Relaxed structures from a DFT study of SiH(NMe2)3 adsorbed on Ge(100)-(2×1), with one H on each dimer atom

They can include metastable forms and reference structures, such as a clean host or a free molecule. Learned potentials proposed many of the starting structures, and made any amorphous part.

A slab (C6Ge56H43N3Si), relaxed in r2SCAN+rVV10 with the first 32 atoms held:
109
Lattice="11.3135 0 0 0 11.3135 0 0 0 32" pbc="T T F"
H 3.677 0.849 5.007
H 9.331 0.846 5
H 4.808 1.98 5.007
H 10.467 1.982 5
H 0.846 3.674 5
H 6.505 3.677 5.007
H 1.982 4.811 5
H 7.637 4.808 5.007
H 3.674 6.503 5
H 9.334 6.505 5.007
H 4.811 7.639 5
H 10.465 7.637 5.007
H 0.849 9.334 5.007
H 6.503 9.331 5
H 1.98 10.465 5.007
H 7.639 10.467 5
Ge 2.828 0 5.937
Ge 8.485 0 5.937
Ge 0 2.828 5.937
Ge 5.657 2.828 5.937
Ge 2.828 5.657 5.937
Ge 8.485 5.657 5.937
Ge 0 8.485 5.937
Ge 5.657 8.485 5.937
Ge 1.414 1.414 7.352
Ge 7.071 1.414 7.352
Ge 4.243 4.243 7.352
Ge 9.899 4.243 7.352
Ge 1.414 7.071 7.352
Ge 7.071 7.071 7.352
Ge 4.243 9.899 7.352
Ge 9.899 9.899 7.352
Ge 11.288 0.025 8.757
Ge 2.806 2.85 8.757
Ge 8.508 2.806 8.759
Ge 0.022 5.633 8.759
Ge 5.636 5.678 8.757
Ge 2.85 8.464 8.758
Ge 8.463 8.508 8.758
Ge 5.68 11.291 8.759
Ge 4.242 1.415 10.083
Ge 7.072 4.242 10.084
Ge 9.898 7.071 10.083
Ge 1.41 9.903 10.08
Ge 9.898 1.415 10.258
Ge 1.412 4.237 10.255
Ge 4.244 7.069 10.25
Ge 7.075 9.902 10.255
Ge 2.822 0.003 11.442
Ge 5.657 2.828 11.445
Ge 8.486 5.656 11.445
Ge 11.31 8.49 11.441
Ge 8.487 0.002 11.723
Ge 11.311 2.826 11.723
Ge 2.83 5.652 11.706
Ge 5.661 8.483 11.706
Ge 1.494 1.328 13.013
Ge 6.986 1.5 13.011
Ge 4.325 4.16 13
Ge 9.813 4.326 13.009
Ge 7.154 6.989 13.001
Ge 1.334 7.151 12.984
Ge 9.985 9.817 13.012
Ge 4.161 9.979 12.983
Ge 5.115 0.523 14.25
Ge 2.312 9 14.245
Ge 3.365 2.294 14.259
Ge 7.947 3.368 14.272
Ge 6.183 5.13 14.262
Ge 10.791 6.196 14.251
Ge 9.02 7.947 14.26
Ge 0.552 10.759 14.262
H 8.036 0.551 15.613
H 10.791 3.24 15.637
H 5.448 0.124 15.695
H 3.022 2.665 15.711
H 8.326 2.995 15.717
H 5.802 5.511 15.704
H 11.189 5.856 15.695
H 8.65 8.293 15.712
H 2.69 8.623 15.689
H 0.197 11.108 15.716
H 0.4 1.875 16.289
H 9.404 10.945 16.259
C 0.04 2.879 16.514
C 8.4 11.304 16.488
H 0.912 3.537 16.628
H 7.743 10.431 16.604
H 6.647 1.905 17.269
H 9.46 4.652 17.307
H 1.718 0.004 17.716
N 8.407 0.795 17.686
N 10.552 2.878 17.715
H 11.183 9.54 17.688
C 7.089 1.268 18.051
C 10.097 4.202 18.084
H 6.402 0.426 18.21
H 10.95 4.877 18.236
N 11.022 0.234 18.319
Si 9.828 1.467 18.384
H 9.634 9.976 18.437
C 1.124 0.495 18.502
H 1.327 1.564 18.468
C 10.71 10.14 18.479
H 7.134 1.848 18.974
H 9.525 4.164 19.012
H 11.075 9.759 19.442
H 1.478 0.109 19.467
H 9.364 1.928 19.721

A slab (C6Ge56H43N3Si), relaxed in r2SCAN+rVV10 with the first 32 atoms held:
109
Lattice="11.3135 0 0 0 11.3135 0 0 0 32" pbc="T T F"
H 3.677 0.849 5.007
H 9.331 0.846 5
H 4.808 1.98 5.007
H 10.467 1.982 5
H 0.846 3.674 5
H 6.505 3.677 5.007
H 1.982 4.811 5
H 7.637 4.808 5.007
H 3.674 6.503 5
H 9.334 6.505 5.007
H 4.811 7.639 5
H 10.465 7.637 5.007
H 0.849 9.334 5.007
H 6.503 9.331 5
H 1.98 10.465 5.007
H 7.639 10.467 5
Ge 2.828 0 5.937
Ge 8.485 0 5.937
Ge 0 2.828 5.937
Ge 5.657 2.828 5.937
Ge 2.828 5.657 5.937
Ge 8.485 5.657 5.937
Ge 0 8.485 5.937
Ge 5.657 8.485 5.937
Ge 1.414 1.414 7.352
Ge 7.071 1.414 7.352
Ge 4.243 4.243 7.352
Ge 9.899 4.243 7.352
Ge 1.414 7.071 7.352
Ge 7.071 7.071 7.352
Ge 4.243 9.899 7.352
Ge 9.899 9.899 7.352
Ge 11.291 0.023 8.758
Ge 8.508 2.807 8.758
Ge 2.805 2.852 8.758
Ge 0.024 5.632 8.758
Ge 5.634 5.679 8.758
Ge 2.85 8.463 8.758
Ge 8.464 8.505 8.758
Ge 5.677 11.293 8.758
Ge 4.24 1.416 10.084
Ge 7.071 4.242 10.083
Ge 9.901 7.066 10.082
Ge 1.415 9.901 10.082
Ge 7.07 9.899 10.249
Ge 9.904 1.42 10.254
Ge 1.414 4.241 10.258
Ge 4.238 7.066 10.254
Ge 2.825 0.005 11.447
Ge 5.654 2.83 11.444
Ge 8.489 5.652 11.446
Ge 0.004 8.481 11.439
Ge 8.486 0.003 11.701
Ge 0.003 2.831 11.726
Ge 2.826 5.653 11.722
Ge 5.654 8.483 11.704
Ge 1.499 1.333 13.02
Ge 6.992 1.495 12.991
Ge 4.325 4.155 13.013
Ge 9.819 4.329 13.017
Ge 7.15 6.99 12.99
Ge 1.326 7.151 13.008
Ge 9.978 9.817 12.982
Ge 4.162 9.979 12.992
Ge 9.003 7.968 14.246
Ge 0.524 10.767 14.249
Ge 5.14 0.517 14.252
Ge 3.38 2.28 14.273
Ge 7.945 3.358 14.256
Ge 6.194 5.13 14.256
Ge 10.764 6.209 14.266
Ge 2.298 9.021 14.251
H 5.522 0.137 15.693
H 3.035 2.636 15.727
H 8.284 2.977 15.708
H 3.206 5.188 15.689
H 5.854 5.513 15.705
H 11.139 5.864 15.715
H 8.626 8.353 15.689
H 2.671 8.689 15.704
H 0.135 11.095 15.701
H 0.76 3.723 15.887
H 0.559 1.979 16.092
H 10.485 3.059 16.307
H 1.929 6.267 16.278
C 0.255 2.958 16.481
C 2.882 5.809 16.54
H 3.627 6.609 16.653
H 4.408 3.752 17.413
H 9.543 6.16 17.425
H 0.129 7.815 17.484
N 2.761 5.043 17.757
N 0.605 3.087 17.877
H 9.825 4.543 18.091
C 4.014 4.444 18.171
C 10.048 5.601 18.225
N 0.166 5.827 18.183
H 4.776 5.216 18.339
C 0.504 7.228 18.336
H 0.409 1.054 18.379
H 1.584 7.359 18.39
Si 1.283 4.546 18.468
C 0.053 2.039 18.706
H 10.266 2.018 18.668
H 3.883 3.888 19.1
H 9.609 5.928 19.179
H 0.061 7.654 19.246
H 0.353 2.182 19.745
H 1.588 4.242 19.894

A slab (C6Ge56H43N3Si), relaxed in r2SCAN+rVV10 with the first 32 atoms held:
109
Lattice="11.3135 0 0 0 11.3135 0 0 0 32" pbc="T T F"
H 3.677 0.849 5.007
H 9.331 0.846 5
H 4.808 1.98 5.007
H 10.467 1.982 5
H 0.846 3.674 5
H 6.505 3.677 5.007
H 1.982 4.811 5
H 7.637 4.808 5.007
H 3.674 6.503 5
H 9.334 6.505 5.007
H 4.811 7.639 5
H 10.465 7.637 5.007
H 0.849 9.334 5.007
H 6.503 9.331 5
H 1.98 10.465 5.007
H 7.639 10.467 5
Ge 2.828 0 5.937
Ge 8.485 0 5.937
Ge 0 2.828 5.937
Ge 5.657 2.828 5.937
Ge 2.828 5.657 5.937
Ge 8.485 5.657 5.937
Ge 0 8.485 5.937
Ge 5.657 8.485 5.937
Ge 1.414 1.414 7.352
Ge 7.071 1.414 7.352
Ge 4.243 4.243 7.352
Ge 9.899 4.243 7.352
Ge 1.414 7.071 7.352
Ge 7.071 7.071 7.352
Ge 4.243 9.899 7.352
Ge 9.899 9.899 7.352
Ge 11.29 0.021 8.758
Ge 2.809 2.849 8.757
Ge 8.507 2.805 8.758
Ge 0.021 5.636 8.758
Ge 5.635 5.679 8.758
Ge 2.851 8.463 8.758
Ge 8.461 8.51 8.758
Ge 5.681 11.29 8.758
Ge 4.246 1.412 10.084
Ge 7.07 4.24 10.083
Ge 9.898 7.075 10.083
Ge 1.414 9.899 10.084
Ge 1.415 4.242 10.249
Ge 9.894 1.408 10.255
Ge 4.247 7.075 10.254
Ge 7.071 9.9 10.259
Ge 5.661 2.824 11.448
Ge 8.482 5.66 11.439
Ge 11.31 8.489 11.447
Ge 2.831 11.311 11.444
Ge -0.001 2.825 11.702
Ge 2.831 5.658 11.704
Ge 5.659 8.488 11.722
Ge 8.483 11.31 11.727
Ge 1.494 1.333 12.991
Ge 6.986 1.495 13.02
Ge 4.324 4.163 12.992
Ge 9.821 4.324 12.983
Ge 7.159 6.991 13.008
Ge 1.336 7.152 12.991
Ge 9.98 9.812 13.019
Ge 4.161 9.986 13.013
Ge 7.96 3.375 14.25
Ge 10.796 6.173 14.247
Ge 5.106 0.549 14.273
Ge 3.345 2.311 14.252
Ge 6.187 5.122 14.251
Ge 9.034 7.931 14.267
Ge 2.293 9.012 14.257
Ge 0.542 10.783 14.257
H 5.451 0.193 15.727
H 2.964 2.69 15.694
H 8.348 3.046 15.702
H 5.814 5.456 15.704
H 11.173 5.788 15.689
H 8.66 8.273 15.717
H 2.634 8.629 15.706
H 5.277 8.944 15.71
H 0.204 11.166 15.709
H 7.697 10.416 15.892
H 7.961 0.839 16.093
H 6.553 7.867 16.304
H 9.314 11.026 16.287
C 8.238 11.163 16.478
C 5.603 8.33 16.567
H 4.856 7.534 16.692
H 10.251 7.941 17.445
H 4.09 10.405 17.425
H 8.337 6.307 17.526
N 5.733 9.11 17.774
N 7.905 11.046 17.879
H 9.987 9.57 18.089
N 8.321 8.302 18.205
C 9.754 8.515 18.239
C 4.486 9.719 18.188
H 8.171 1.758 18.377
H 6.889 6.785 18.433
C 7.971 6.906 18.373
H 3.72 8.952 18.369
Si 7.216 9.595 18.482
H 9.601 0.749 18.645
C 8.502 0.762 18.699
H 4.624 10.284 19.11
H 10.194 8.198 19.195
H 8.413 6.485 19.287
H 8.213 0.629 19.742
H 6.918 9.91 19.907

A slab (C6Ge56H43N3Si), relaxed in r2SCAN+rVV10 with the first 32 atoms held:
109
Lattice="11.3135 0 0 0 11.3135 0 0 0 32" pbc="T T F"
H 3.677 0.849 5.007
H 9.331 0.846 5
H 4.808 1.98 5.007
H 10.467 1.982 5
H 0.846 3.674 5
H 6.505 3.677 5.007
H 1.982 4.811 5
H 7.637 4.808 5.007
H 3.674 6.503 5
H 9.334 6.505 5.007
H 4.811 7.639 5
H 10.465 7.637 5.007
H 0.849 9.334 5.007
H 6.503 9.331 5
H 1.98 10.465 5.007
H 7.639 10.467 5
Ge 2.828 0 5.937
Ge 8.485 0 5.937
Ge 0 2.828 5.937
Ge 5.657 2.828 5.937
Ge 2.828 5.657 5.937
Ge 8.485 5.657 5.937
Ge 0 8.485 5.937
Ge 5.657 8.485 5.937
Ge 1.414 1.414 7.352
Ge 7.071 1.414 7.352
Ge 4.243 4.243 7.352
Ge 9.899 4.243 7.352
Ge 1.414 7.071 7.352
Ge 7.071 7.071 7.352
Ge 4.243 9.899 7.352
Ge 9.899 9.899 7.352
Ge 11.29 0.023 8.758
Ge 8.509 2.804 8.758
Ge 2.806 2.85 8.758
Ge 0.022 5.635 8.758
Ge 5.636 5.677 8.758
Ge 2.848 8.464 8.758
Ge 8.463 8.509 8.758
Ge 5.68 11.292 8.758
Ge 4.243 1.415 10.083
Ge 7.073 4.239 10.082
Ge 9.9 7.074 10.082
Ge 1.412 9.902 10.084
Ge 4.242 7.071 10.249
Ge 9.9 1.414 10.258
Ge 1.411 4.238 10.254
Ge 7.076 9.905 10.254
Ge 2.826 0.002 11.444
Ge 5.66 2.824 11.446
Ge 8.489 5.654 11.438
Ge 11.31 8.491 11.447
Ge 8.488 0.003 11.726
Ge 11.312 2.825 11.722
Ge 2.826 5.655 11.704
Ge 5.658 8.489 11.701
Ge 1.498 1.327 13.013
Ge 6.991 1.502 13.016
Ge 4.322 4.162 12.991
Ge 9.812 4.324 13.006
Ge 7.15 6.99 12.982
Ge 1.333 7.151 12.991
Ge 9.985 9.819 13.02
Ge 4.164 9.98 12.991
Ge 6.176 5.14 14.246
Ge 9.01 7.94 14.249
Ge 5.118 0.53 14.256
Ge 3.367 2.301 14.256
Ge 7.938 3.381 14.265
Ge 10.783 6.194 14.251
Ge 2.313 9.003 14.251
Ge 0.552 10.765 14.272
H 5.456 0.148 15.707
H 0.388 2.347 15.69
H 3.028 2.683 15.706
H 8.316 3.037 15.713
H 5.798 5.526 15.688
H 11.157 5.861 15.704
H 8.621 8.27 15.701
H 2.694 8.623 15.693
H 0.209 11.12 15.727
H 9.275 0.892 15.899
H 9.024 10.472 16.137
H 7.661 0.279 16.299
H 10.429 3.441 16.259
C 8.737 0.153 16.498
C 0.063 2.98 16.532
H 0.813 3.776 16.641
H 1.565 0.917 17.431
H 6.728 3.42 17.412
H 8.655 5.038 17.442
N 11.242 2.226 17.755
N 9.061 0.305 17.898
H 6.985 1.8 18.078
C 1.173 1.619 18.181
C 7.225 2.855 18.212
N 8.66 3.058 18.167
H 1.942 2.385 18.349
C 9.02 4.456 18.302
H 10.102 4.57 18.356
H 8.792 9.605 18.441
Si 9.756 1.764 18.472
H 7.361 10.619 18.68
C 8.461 10.608 18.738
H 1.031 1.07 19.113
H 6.793 3.189 19.166
H 8.583 4.901 19.206
H 8.744 10.764 19.78
H 10.048 1.478 19.904
